Relaxed structures: I-43d Bi4Si3O12(100) on P63mc BeO(11-20)

1 cell of Bi4Si3O12(100) on 5 of BeO(11-20), with [001] along [1-10-2]; the film is strained by +1.7% and −4.7% in the plane and +1.0% along its normal. The learned potential PET-MAD placed the film on the substrate, for up to three pairs of terminations. DFT then relaxed up to 6 Å on each side of the interface, with the rest of the substrate held and the rest of the film rigid, and the same atoms of each slab alone.

The strained slab of I-43d Bi4Si3O12(100) alone (32 Bi, 96 O and 24 Si atoms), relaxed in r2SCAN+rVV10:
152
Lattice="-8.7324 4.657 0 -4.3662 -9.3139 0 0 0 35.84" pbc="T T F"
O -6.008 -3.985 6.926
O -3.655 -2.837 7.911
Si -4.806 -4.007 8.017
O -7.348 -1.462 8.038
O -3.911 -5.324 8.29
Bi -7.601 -3.558 8.311
O -6.649 1.127 8.441
Bi -10.614 -0.002 8.586
Bi -4.213 -0.875 8.674
O -10.38 -2.018 9.024
Si -7.197 -0.234 9.097
O -8.199 -6.303 9.171
O -2.683 0.558 9.248
O -5.738 -3.75 9.389
Bi -5.927 2.856 9.834
O -8.55 -0.051 9.978
Si -7.543 -7.464 10.092
O -9.902 -4.311 10.08
O -5.976 -0.749 10.095
Si -10.71 -2.935 10.312
O -2.27 -3.94 10.635
O -12.301 -3.133 10.616
O -3.574 -1.59 10.623
O -6.296 -7.092 11.057
O -4.474 1.499 11.115
Bi -4.982 -5.288 11.183
Bi -0.675 0.102 11.17
Si -2.871 -2.716 11.556
O -7.721 3.391 11.639
O -10.156 -2.171 11.665
O -6.733 -4.332 11.783
Bi -5.377 -0.481 12.138
Bi -9.108 -0.343 12.067
O -7.39 -1.733 12.31
O -6.933 1.001 12.333
O -3.989 -3.451 12.5
O -1.775 -1.95 12.486
Si -7.206 -3.269 12.878
Si -7.214 2.508 12.899
O -5.035 -8.686 13.275
O -4.963 -5.97 13.321
O -10.282 -6.047 13.509
O -8.518 -3.958 13.511
Bi -8.22 -6.545 13.741
Bi -10.581 -3.462 13.743
Si -5.032 -7.331 14.199
O -6.212 -3.077 14.158
O -8.221 2.385 14.16
O -9.842 -1.438 14.271
O -4.59 0.747 14.273
Bi -4.289 -3.886 14.66
Bi -1.414 -1.465 14.663
O -1.866 -3.628 14.842
O -3.838 -1.721 14.841
O -3.708 -7.353 15.134
O -6.359 -7.306 15.13
Si -4.469 -0.358 15.471
Si -9.963 -0.335 15.47
O -8.646 -6.119 15.866
O -10.154 -3.886 15.868
O -5.935 -0.619 16.105
O -8.498 -0.069 16.104
Bi -7.313 -2.288 16.339
Bi -7.119 1.598 16.336
O -10.889 -0.834 16.71
O -3.54 0.14 16.71
Si -9.399 -5.003 16.78
O -5.545 -3.467 16.844
O -8.892 2.773 16.844
Bi -6.903 -7.308 17.254
Bi -11.897 -2.698 17.256
O -5.234 -8.726 17.438
O -4.834 -5.936 17.439
O -10.48 -5.806 17.694
O -8.321 -4.199 17.697
Si -5.044 -4.438 18.055
Si -0.659 -0.911 18.055
O -7.248 -1.707 18.468
O -7.176 1.015 18.466
O -3.733 -3.719 18.678
O -1.969 -1.63 18.679
Bi -4.031 -1.134 18.912
Bi -10.403 0.44 18.91
O -6.037 -4.6 19.329
O -8.395 3.909 19.326
O -11.139 -1.582 19.442
Si -7.215 -0.345 19.368
O -3.293 0.891 19.44
Bi -7.963 -3.794 19.832
Bi -6.472 3.099 19.828
O -8.416 -5.956 20.011
O -10.387 -4.05 20.01
O -5.891 -0.368 20.303
O -8.542 -0.32 20.299
Si -7.78 -7.32 20.639
Si -11.019 -2.686 20.64
O -2.096 -3.79 21.035
O -3.605 -1.557 21.037
O -3.752 -7.605 21.274
O -6.315 -7.055 21.273
Bi -4.936 -5.388 21.505
Bi -0.764 0.041 21.508
Si -2.85 -2.674 21.949
O -10.09 -2.189 21.879
O -4.34 1.494 21.879
O -6.709 -4.213 22.013
O -7.728 3.518 22.013
Bi -5.348 -0.37 22.425
Bi -9.086 -0.323 22.422
O -7.418 -1.741 22.607
O -7.017 1.049 22.608
O -3.931 -3.478 22.863
O -1.772 -1.871 22.865
Si -7.233 -3.25 23.21
Si -7.189 2.549 23.219
O -5.017 -8.705 23.643
O -5.125 -5.934 23.607
O -10.226 -6.025 23.738
O -8.566 -3.906 23.821
Bi -10.689 -3.652 24.004
Bi -8.072 -6.485 24.156
Si -4.997 -7.308 24.522
O -6.257 -3.103 24.509
O -4.651 0.811 24.623
O -8.142 2.439 24.552
Bi -4.231 -3.909 24.949
O -1.763 -3.738 25.007
Bi -1.442 -1.487 25.002
O -9.595 -1.653 25.074
O -3.875 -1.715 25.066
O -3.572 -7.134 25.242
O -6.329 -7.329 25.448
Si -4.599 -0.389 25.741
O -10.773 -4.547 26.028
Si -10.108 -0.321 26.039
O -8.175 -5.475 26.058
O -6.115 -0.709 26.213
Bi -7.751 -2.193 26.31
Bi -7.173 1.738 26.668
O -8.656 -0.177 26.812
O -4.889 -8.766 26.974
O -2.613 -5.227 26.986
Si -9.464 -5.084 26.958
O -3.687 -0.008 27.015
Bi -11.559 -2.988 27.488
O -8.921 2.656 27.478
Bi -6.751 -7.923 27.735
O -9.226 -3.657 27.747
O -5.6 2.886 27.703
Si -0.297 -0.546 28.258
O -12.022 -4.674 28.892
O -1.687 -0.236 29.018
